Relaxed crystal structures

TiTc (Pm-3m), relaxed in PBE:
{"group": "Pm-3m", "cell": {"a": 3.104}, "sites": [["Ti", "1a", 0, 0, 0], ["Tc", "1b", 0.5, 0.5, 0.5]]}

ThPt (Pm-3m), relaxed in PBE:
{"group": "Pm-3m", "cell": {"a": 3.632}, "sites": [["Th", "1a", 0, 0, 0], ["Pt", "1b", 0.5, 0.5, 0.5]]}

ThRu (Pm-3m), relaxed in PBE:
{"group": "Pm-3m", "cell": {"a": 3.552}, "sites": [["Th", "1a", 0, 0, 0], ["Ru", "1b", 0.5, 0.5, 0.5]]}

ThRu (Cmcm), relaxed in PBE:
{"group": "Cmcm", "cell": {"a": 3.886, "b": 11.626, "c": 3.987}, "sites": [["Th", "4c", 0, 0.1371, 0.25], ["Ru", "4c", 0, 0.4072, 0.25]]}

ThAs (Pm-3m), relaxed in PBE:
{"group": "Pm-3m", "cell": {"a": 3.65}, "sites": [["Th", "1a", 0, 0, 0], ["As", "1b", 0.5, 0.5, 0.5]]}

PaPt (Pm-3m), relaxed in PBE:
{"group": "Pm-3m", "cell": {"a": 3.507}, "sites": [["Pa", "1a", 0, 0, 0], ["Pt", "1b", 0.5, 0.5, 0.5]]}

PaRu (Pm-3m), relaxed in PBE:
{"group": "Pm-3m", "cell": {"a": 3.42}, "sites": [["Pa", "1a", 0, 0, 0], ["Ru", "1b", 0.5, 0.5, 0.5]]}

PaRu (Cmcm), relaxed in PBE:
{"group": "Cmcm", "cell": {"a": 3.795, "b": 11.375, "c": 3.853}, "sites": [["Pa", "4c", 0, 0.1374, 0.25], ["Ru", "4c", 0, 0.3984, 0.25]]}
